Relaxed crystal structures

ThTe4 (P4/mcc), relaxed in r2SCAN+rVV10:
{"group": "P4/mcc", "cell": {"a": 6.819, "c": 8.126}, "sites": [["Th", "2a", 0, 0, 0.25], ["Te", "8m", 0.1349, 0.3427, 0]]}

Np2Te3 (Pnma), relaxed in r2SCAN+rVV10:
{"group": "Pnma", "cell": {"a": 12.241, "b": 4.392, "c": 11.83}, "sites": [["Np", "4c", 0.9884, 0.25, 0.3122], ["Np", "4c", 0.3048, 0.25, 0.504], ["Te", "4c", 0.0465, 0.25, 0.8753], ["Te", "4c", 0.8783, 0.25, 0.555], ["Te", "4c", 0.2285, 0.25, 0.2029]]}

Y2PtTe2 (P-3m1), relaxed in r2SCAN+rVV10:
{"group": "P-3m1", "cell": {"a": 4.317, "c": 9.751}, "sites": [["Pt", "1a", 0, 0, 0], ["Y", "2d", "1/3", "2/3", 0.1624], ["Te", "2d", "1/3", "2/3", 0.6709]]}

Y2PtTe2 (Pn-3m), relaxed in r2SCAN+rVV10:
{"group": "Pn-3m", "origin": 2, "cell": {"a": 6.517}, "sites": [["Pt", "2a", 0.25, 0.25, 0.25], ["Y", "4b", 0, 0, 0], ["Te", "4c", 0.5, 0.5, 0.5]]}

ThTe4 (P4/nbm), relaxed in r2SCAN+rVV10:
{"group": "P4/nbm", "origin": 2, "cell": {"a": 6.808, "c": 7.57}, "sites": [["Th", "2a", 0.25, 0.25, 0], ["Te", "8m", 0.3953, 0.6047, 0.2546]]}

ThTe4 (P4/nbm), relaxed in r2SCANh:
{"group": "P4/nbm", "origin": 2, "cell": {"a": 6.852, "c": 7.806}, "sites": [["Th", "2a", 0.25, 0.25, 0], ["Te", "8m", 0.3935, 0.6065, 0.2453]]}

HfTe4 (P4/nbm), relaxed in r2SCAN+rVV10:
{"group": "P4/nbm", "origin": 2, "cell": {"a": 6.501, "c": 7.291}, "sites": [["Hf", "2a", 0.25, 0.25, 0], ["Te", "8m", 0.4035, 0.5965, 0.2376]]}

Ta2Te3 (R-3m), relaxed in r2SCAN:
{"group": "R-3m", "cell": {"a": 3.567, "c": 35.355}, "sites": [["Te", "3a", 0, 0, 0], ["Te", "6c", 0, 0, 0.1094], ["Ta", "6c", 0, 0, 0.3903]]}

KIrTe3 (P21/m), relaxed in r2SCAN+rVV10:
{"group": "P2_1/m", "cell": {"a": 8.989, "b": 4.101, "c": 8.792, "beta": 108.54}, "sites": [["K", "2e", 0.2575, 0.25, 0.5024], ["Ir", "2e", 0.1945, 0.25, 0.0062], ["Te", "2e", 0.475, 0.25, 0.2278], ["Te", "2e", 0.8907, 0.25, 0.8391], ["Te", "2e", 0.7634, 0.25, 0.1683]]}

ThTe4 (I422), relaxed in r2SCAN+rVV10:
{"group": "I422", "cell": {"a": 6.855, "c": 7.387}, "sites": [["Th", "2a", 0, 0, 0], ["Te", "8j", 0.1433, 0.6433, 0.25]]}

ThTe4 (I222), relaxed in r2SCAN+rVV10:
{"group": "I222", "cell": {"a": 7.236, "b": 6.222, "c": 7.651}, "sites": [["Th", "2a", 0, 0, 0], ["Te", "8k", 0.1349, 0.6628, 0.2806]]}
